Relaxed structures: F-43m ZnSe(110) on Fm-3m Ba2MgWO6(100)

3 cells of ZnSe(110) on 2 of Ba2MgWO6(100), with [001] along [011]; the film is strained by +1.2% and −4.6% in the plane and +0.7% along its normal. The learned potential PET-MAD placed the film on the substrate, for up to three pairs of terminations. DFT then relaxed up to 6 Å on each side of the interface, with the rest of the substrate held and the rest of the film rigid, and the same atoms of each slab alone.

The interface (20 Ba, 10 Mg, 60 O, 30 Se, 10 W and 30 Zn atoms), relaxed in r2SCAN+rVV10:
160
Lattice="5.7104 0 0 0 11.4208 0 0 0 53.76" pbc="T T F"
O 1.333 1.329 7.186
O 4.382 1.331 7.194
Mg 2.857 2.856 7.205
O 1.334 4.377 7.192
O 4.381 4.378 7.191
O 1.333 7.04 7.186
O 4.382 7.041 7.194
Mg 2.857 8.567 7.205
O 1.334 10.087 7.192
O 4.381 10.089 7.191
W 0.002 5.709 7.367
W 0.002 11.42 7.367
Ba 2.858 0.002 9.147
Ba 0.002 2.855 9.149
Ba 2.858 5.713 9.147
Ba 0.002 8.565 9.149
O 0.004 5.709 9.197
O 0.004 11.42 9.197
O 2.855 2.853 9.289
O 2.855 8.564 9.289
O 1.493 1.492 11.231
O 4.216 1.49 11.232
W 2.855 2.855 11.224
O 1.493 4.217 11.231
O 4.219 4.215 11.229
O 1.493 7.203 11.231
O 4.216 7.2 11.232
W 2.855 8.566 11.224
O 1.493 9.927 11.231
O 4.219 9.926 11.229
Mg 5.71 -0.001 11.279
Mg 5.71 5.71 11.279
Ba 2.855 0 13.249
Ba 0 2.855 13.249
O 2.855 2.855 13.16
Ba 2.855 5.71 13.249
Ba 0 8.566 13.249
O 2.855 8.566 13.16
O 0 0 13.338
O 0 5.71 13.338
W 0 0 15.268
O 1.365 1.365 15.268
O 4.346 1.365 15.268
Mg 2.855 2.855 15.268
O 1.365 4.346 15.268
O 4.346 4.346 15.268
W 0 5.71 15.268
O 1.365 7.075 15.268
O 4.346 7.075 15.268
Mg 2.855 8.566 15.268
O 1.365 10.056 15.268
O 4.346 10.056 15.268
O 0 0 17.198
O 0 5.71 17.198
Ba 2.855 0 17.287
Ba 0 2.855 17.287
Ba 2.855 5.71 17.287
Ba 0 8.566 17.287
O 2.855 2.855 17.376
O 2.855 8.566 17.376
Mg 0 0 19.306
O 1.49 1.49 19.306
O 4.22 1.49 19.306
W 2.855 2.855 19.306
O 1.49 4.22 19.306
O 4.22 4.22 19.306
Mg 0 5.71 19.306
O 1.49 7.201 19.306
O 4.22 7.201 19.306
W 2.855 8.566 19.306
O 1.49 9.93 19.306
O 4.22 9.93 19.306
O 2.862 2.853 21.226
O 2.861 8.57 21.24
Ba 5.706 2.849 21.321
Ba 2.854 5.711 21.316
Ba 5.707 8.568 21.326
Ba 2.856 11.419 21.327
O 5.686 5.772 21.409
O 5.688 11.351 21.429
O 1.359 1.339 23.274
O 4.347 1.344 23.338
O 1.357 4.367 23.261
O 4.346 4.364 23.325
Mg 2.843 8.563 23.345
Mg 2.847 2.857 23.37
W 0.002 5.727 23.352
O 1.367 7.102 23.377
O 4.324 7.095 23.439
O 1.37 10.025 23.414
W 0.005 11.401 23.377
O 4.324 10.036 23.466
O 0.063 5.652 25.235
O 0.059 0.075 25.26
Ba 0.046 2.868 25.302
Ba 2.853 5.574 25.338
Ba 2.865 0.183 25.37
O 2.725 2.848 25.388
Ba 0.017 8.545 25.433
O 2.577 8.449 25.973
Zn 2.98 8.42 27.813
Se 4.492 6.492 28.229
Se 4.51 10.309 28.236
Se 4.475 2.667 28.384
Zn 3.314 4.619 28.995
Zn 3.324 0.731 29.052
Se 1.651 8.385 30.12
Zn 0.02 6.633 30.296
Zn 0.028 10.137 30.309
Zn 0.089 2.678 30.402
Se 1.473 0.712 30.481
Se 1.476 4.64 30.455
Zn 2.836 8.382 32.279
Zn 2.938 0.742 32.428
Se 4.381 2.678 32.392
Zn 2.928 4.61 32.415
Se 4.401 6.519 32.354
Se 4.399 10.248 32.357
Se 1.53 0.77 34.381
Zn 0.05 2.674 34.381
Se 1.53 4.577 34.381
Zn 0.05 6.481 34.381
Se 1.53 8.384 34.381
Zn 0.05 10.288 34.381
Zn 2.905 0.77 36.391
Se 4.385 2.674 36.391
Zn 2.905 4.577 36.391
Se 4.385 6.481 36.391
Zn 2.905 8.384 36.391
Se 4.385 10.288 36.391
Se 1.53 0.77 38.401
Zn 0.05 2.674 38.401
Se 1.53 4.577 38.401
Zn 0.05 6.481 38.401
Se 1.53 8.384 38.401
Zn 0.05 10.288 38.401
Zn 2.905 0.77 40.411
Se 4.385 2.674 40.411
Zn 2.905 4.577 40.411
Se 4.385 6.481 40.411
Zn 2.905 8.384 40.411
Se 4.385 10.288 40.411
Se 1.551 0.775 42.44
Zn 0.063 2.679 42.388
Se 1.551 4.582 42.44
Zn 0.063 6.485 42.388
Se 1.551 8.389 42.44
Zn 0.063 10.292 42.388
Se 4.374 2.681 44.389
Se 4.374 6.488 44.389
Se 4.374 10.295 44.389
Zn 2.88 0.778 44.523
Zn 2.88 4.585 44.523
Zn 2.88 8.392 44.523
Zn 0.46 2.681 45.937
Zn 0.46 6.488 45.937
Zn 0.46 10.295 45.937
Se 1.655 0.777 46.611
Se 1.655 4.584 46.611
Se 1.655 8.39 46.611

The strained slab of F-43m ZnSe(110) alone (30 Se and 30 Zn atoms), relaxed in r2SCAN+rVV10:
60
Lattice="5.7104 0 0 0 11.4208 0 0 0 32" pbc="T T F"
Se 4.5 2.666 6.785
Se 4.499 6.474 6.783
Se 4.5 10.279 6.785
Zn 3.306 0.762 7.459
Zn 3.306 4.57 7.458
Zn 3.306 8.377 7.461
Zn 0.014 2.667 8.873
Zn 0.014 6.473 8.873
Zn 0.015 10.28 8.873
Se 1.508 0.763 9.007
Se 1.508 4.57 9.007
Se 1.509 8.376 9.008
Zn 2.905 0.76 11.009
Se 4.393 2.663 10.956
Zn 2.906 4.567 11.009
Se 4.393 6.47 10.957
Zn 2.906 8.375 11.01
Se 4.393 10.276 10.956
Se 1.514 0.755 12.987
Zn 0.034 2.658 12.987
Se 1.514 4.562 12.987
Zn 0.034 6.465 12.987
Se 1.514 8.369 12.987
Zn 0.034 10.272 12.987
Zn 2.889 0.755 14.997
Se 4.37 2.658 14.997
Zn 2.889 4.562 14.997
Se 4.37 6.465 14.997
Zn 2.889 8.369 14.997
Se 4.37 10.272 14.997
Se 1.514 0.755 17.007
Zn 0.034 2.658 17.007
Se 1.514 4.562 17.007
Zn 0.034 6.465 17.007
Se 1.514 8.369 17.007
Zn 0.034 10.272 17.007
Zn 2.889 0.755 19.017
Se 4.37 2.658 19.017
Zn 2.889 4.562 19.017
Se 4.37 6.465 19.017
Zn 2.889 8.369 19.017
Se 4.37 10.272 19.017
Se 1.535 0.759 21.047
Zn 0.047 2.663 20.995
Se 1.535 4.566 21.047
Zn 0.047 6.47 20.995
Se 1.535 8.373 21.047
Zn 0.047 10.277 20.995
Se 4.359 2.666 22.995
Se 4.359 6.473 22.995
Se 4.359 10.28 22.995
Zn 2.865 0.763 23.13
Zn 2.865 4.57 23.13
Zn 2.865 8.376 23.13
Zn 0.444 2.665 24.543
Zn 0.444 6.472 24.543
Zn 0.444 10.279 24.543
Se 1.639 0.761 25.217
Se 1.639 4.568 25.217
Se 1.639 8.375 25.217

The interface (20 Ba, 10 Mg, 60 O, 30 Se, 10 W and 30 Zn atoms), relaxed in r2SCAN+rVV10:
160
Lattice="5.7104 0 0 0 11.4208 0 0 0 53.76" pbc="T T F"
O 2.858 2.857 6.658
O 2.858 8.568 6.658
Ba 5.708 2.857 6.793
Ba 5.708 8.568 6.793
O 1.432 1.504 8.549
W 2.856 2.855 8.484
O 4.281 4.206 8.549
O 1.432 7.214 8.549
W 2.856 8.565 8.484
O 4.281 9.917 8.549
O 4.282 1.503 8.55
O 1.432 4.206 8.55
O 4.282 7.213 8.55
O 1.432 9.916 8.55
Mg 0.001 0.001 8.778
Mg 0.001 5.711 8.778
Ba 2.855 0.001 10.547
O 2.857 2.855 10.473
Ba 2.855 5.711 10.547
O 2.857 8.565 10.473
Ba 0 2.856 10.634
Ba 0 8.567 10.634
O 0 5.708 10.738
O 0 11.418 10.738
W 0 0 12.653
O 1.365 1.365 12.653
O 4.346 1.365 12.653
Mg 2.855 2.855 12.653
O 1.365 4.346 12.653
O 4.346 4.346 12.653
W 0 5.71 12.653
O 1.365 7.075 12.653
O 4.346 7.075 12.653
Mg 2.855 8.566 12.653
O 1.365 10.056 12.653
O 4.346 10.056 12.653
O 0 0 14.583
O 0 5.71 14.583
Ba 2.855 0 14.672
Ba 0 2.855 14.672
Ba 2.855 5.71 14.672
Ba 0 8.566 14.672
O 2.855 2.855 14.761
O 2.855 8.566 14.761
Mg 0 0 16.691
O 1.49 1.49 16.691
O 4.22 1.49 16.691
W 2.855 2.855 16.691
O 1.49 4.22 16.691
O 4.22 4.22 16.691
Mg 0 5.71 16.691
O 1.49 7.201 16.691
O 4.22 7.201 16.691
W 2.855 8.566 16.691
O 1.49 9.93 16.691
O 4.22 9.93 16.691
O 2.855 2.855 18.621
O 2.855 8.566 18.621
Ba 2.855 0 18.71
Ba 0 2.855 18.71
Ba 2.855 5.71 18.71
Ba 0 8.566 18.71
O 0 0 18.798
O 0 5.71 18.798
W 0 0 20.729
O 1.365 1.365 20.729
O 4.346 1.365 20.729
Mg 2.855 2.855 20.729
O 1.365 4.346 20.729
O 4.346 4.346 20.729
W 0 5.71 20.729
O 1.365 7.075 20.729
O 4.346 7.075 20.729
Mg 2.855 8.566 20.729
O 1.365 10.056 20.729
O 4.346 10.056 20.729
O 5.694 5.71 22.628
O 5.704 -0.001 22.673
Ba 0.008 2.852 22.742
Ba 0.008 8.569 22.742
Ba 2.856 5.712 22.811
Ba 2.857 0.001 22.865
O 2.876 2.83 22.907
O 2.876 8.59 22.908
Mg 0.005 5.71 24.571
Mg 0.005 0 24.678
O 1.454 4.23 24.691
O 1.454 7.19 24.692
W 2.869 2.885 24.846
O 4.272 4.216 24.77
O 4.272 7.204 24.77
W 2.869 8.535 24.846
O 1.469 1.528 24.853
O 4.253 1.538 24.898
O 1.469 9.892 24.854
O 4.253 9.882 24.898
Ba 0.072 3.015 26.603
Ba 0.072 8.404 26.603
O 2.736 3.112 26.751
O 2.737 8.307 26.751
Se 4.515 5.706 28.487
Zn 3.094 3.708 28.596
Zn 3.094 7.704 28.595
Se 4.46 1.784 29.089
Se 4.461 9.624 29.095
Zn 3.129 11.415 29.659
Zn 0.003 5.702 30.621
Se 1.622 3.859 30.652
Se 1.623 7.545 30.652
Zn 0.107 2.035 31.02
Zn 0.108 9.367 31.024
Se 1.399 11.412 31.169
Zn 2.882 3.875 32.792
Se 4.477 5.7 32.773
Zn 2.882 7.525 32.792
Se 4.377 1.966 32.953
Se 4.376 9.434 32.954
Zn 3.019 11.411 32.97
Zn 0.086 1.892 34.884
Se 1.567 3.796 34.884
Zn 0.086 5.699 34.884
Se 1.567 7.603 34.884
Zn 0.086 9.506 34.884
Se 1.567 11.41 34.884
Se 4.422 1.892 36.894
Zn 2.941 3.796 36.894
Se 4.422 5.699 36.894
Zn 2.941 7.603 36.894
Se 4.422 9.506 36.894
Zn 2.941 11.41 36.894
Zn 0.086 1.892 38.904
Se 1.567 3.796 38.904
Zn 0.086 5.699 38.904
Se 1.567 7.603 38.904
Zn 0.086 9.506 38.904
Se 1.567 11.41 38.904
Se 4.422 1.892 40.914
Zn 2.941 3.796 40.914
Se 4.422 5.699 40.914
Zn 2.941 7.603 40.914
Se 4.422 9.506 40.914
Zn 2.941 11.41 40.914
Zn 0.1 1.897 42.892
Se 1.588 3.8 42.944
Zn 0.1 5.704 42.892
Se 1.588 7.607 42.944
Zn 0.1 9.511 42.892
Se 1.588 11.414 42.944
Se 4.411 1.9 44.893
Se 4.411 5.707 44.893
Se 4.411 9.514 44.893
Zn 2.917 3.803 45.027
Zn 2.917 7.61 45.027
Zn 2.917 11.417 45.027
Zn 0.496 1.899 46.44
Zn 0.496 5.706 46.44
Zn 0.496 9.513 46.44
Se 1.692 3.802 47.115
Se 1.692 7.609 47.115
Se 1.692 11.416 47.115

The interface (20 Ba, 10 Mg, 60 O, 30 Se, 10 W and 30 Zn atoms), relaxed in r2SCAN+rVV10:
160
Lattice="5.7104 0 0 0 11.4208 0 0 0 53.76" pbc="T T F"
O 5.702 5.709 7.24
O 5.702 11.419 7.24
Ba 2.865 0.004 7.424
Ba 0.002 2.854 7.424
Ba 2.865 5.715 7.424
Ba 0.002 8.564 7.424
O 2.856 2.852 7.453
O 2.856 8.562 7.453
Mg 0 0 9.284
Mg 0 5.711 9.284
O 1.496 1.495 9.378
O 4.215 1.493 9.38
W 2.856 2.856 9.383
O 1.496 4.214 9.377
O 4.217 4.213 9.376
O 1.496 7.205 9.378
O 4.215 7.203 9.38
W 2.856 8.567 9.383
O 1.496 9.924 9.377
O 4.217 9.924 9.376
O 2.856 2.855 11.316
O 2.856 8.566 11.316
Ba 2.857 0.002 11.411
Ba 0 2.856 11.411
Ba 2.857 5.713 11.411
Ba 0 8.567 11.411
O 0.001 5.708 11.504
O 0.001 11.418 11.504
W 0 0 13.426
O 1.365 1.365 13.426
O 4.346 1.365 13.426
Mg 2.855 2.855 13.426
O 1.365 4.346 13.426
O 4.346 4.346 13.426
W 0 5.71 13.426
O 1.365 7.075 13.426
O 4.346 7.075 13.426
Mg 2.855 8.566 13.426
O 1.365 10.056 13.426
O 4.346 10.056 13.426
O 0 0 15.356
Ba 2.855 0 15.444
Ba 0 2.855 15.444
O 0 5.71 15.356
Ba 2.855 5.71 15.444
Ba 0 8.566 15.444
O 2.855 2.855 15.533
O 2.855 8.566 15.533
Mg 0 0 17.463
O 1.49 1.49 17.463
O 4.22 1.49 17.463
W 2.855 2.855 17.463
O 1.49 4.22 17.463
O 4.22 4.22 17.463
Mg 0 5.71 17.463
O 1.49 7.201 17.463
O 4.22 7.201 17.463
W 2.855 8.566 17.463
O 1.49 9.93 17.463
O 4.22 9.93 17.463
O 2.855 2.855 19.394
O 2.855 8.566 19.394
Ba 2.855 0 19.482
Ba 0 2.855 19.482
Ba 2.855 5.71 19.482
Ba 0 8.566 19.482
O 0 0 19.571
O 0 5.71 19.571
Mg 2.88 2.855 21.422
Mg 2.836 8.565 21.401
O 1.376 1.334 21.517
O 4.356 1.359 21.451
O 1.376 4.376 21.517
O 4.356 4.351 21.45
W 5.694 5.713 21.523
O 4.315 7.088 21.517
O 4.315 10.042 21.516
W 5.694 11.417 21.523
O 1.354 7.106 21.559
O 1.354 10.025 21.559
O 5.641 0.028 23.428
O 3.003 2.855 23.431
O 5.641 5.681 23.428
Ba 0.078 2.855 23.466
Ba 5.625 8.565 23.575
Ba 2.835 5.848 23.66
Ba 2.835 11.283 23.659
O 3.006 8.566 24.15
W 2.979 2.855 25.235
O 1.643 1.551 25.368
O 1.643 4.158 25.368
O 4.271 1.513 25.467
O 4.271 4.196 25.466
O 1.065 7.195 25.461
O 1.065 9.935 25.461
Mg 0.177 0.287 25.709
Mg 0.177 5.422 25.709
W 2.345 8.565 25.919
O 3.4 7.24 26.669
O 3.399 9.886 26.672
Se 0.477 8.562 28.242
Se 0.13 0.841 28.286
Se 0.129 4.862 28.286
Zn 4.434 6.872 28.291
Zn 4.436 10.253 28.294
Zn 4.731 2.852 28.765
Zn 1.548 0.829 30.259
Se 2.923 2.851 30.302
Zn 1.548 4.873 30.258
Se 3.084 6.704 30.311
Se 3.084 10.419 30.312
Zn 1.541 8.561 30.369
Se 0.191 0.959 32.296
Zn 4.382 2.85 32.297
Se 0.191 4.742 32.296
Zn 4.421 6.641 32.326
Se 0.17 8.56 32.348
Zn 4.421 10.48 32.326
Zn 1.554 0.946 34.321
Se 3.035 2.849 34.321
Zn 1.554 4.753 34.321
Se 3.035 6.656 34.321
Zn 1.554 8.56 34.321
Se 3.035 10.463 34.321
Se 0.18 0.946 36.331
Zn 4.41 2.849 36.331
Se 0.18 4.753 36.331
Zn 4.41 6.656 36.331
Se 0.18 8.56 36.331
Zn 4.41 10.463 36.331
Zn 1.554 0.946 38.341
Se 3.035 2.849 38.341
Zn 1.554 4.753 38.341
Se 3.035 6.656 38.341
Zn 1.554 8.56 38.341
Se 3.035 10.463 38.341
Se 0.18 0.946 40.351
Zn 4.41 2.849 40.351
Se 0.18 4.753 40.351
Zn 4.41 6.656 40.351
Se 0.18 8.56 40.351
Zn 4.41 10.463 40.351
Zn 1.568 0.951 42.329
Zn 1.568 4.758 42.329
Zn 1.568 8.564 42.329
Se 3.056 2.854 42.381
Se 3.056 6.661 42.381
Se 3.056 10.468 42.381
Se 0.169 0.953 44.33
Se 0.169 4.76 44.33
Se 0.169 8.567 44.33
Zn 4.385 2.857 44.464
Zn 4.385 6.664 44.464
Zn 4.385 10.471 44.464
Zn 1.965 0.953 45.877
Zn 1.965 4.76 45.877
Zn 1.965 8.566 45.877
Se 3.16 2.856 46.552
Se 3.16 6.663 46.552
Se 3.16 10.47 46.552
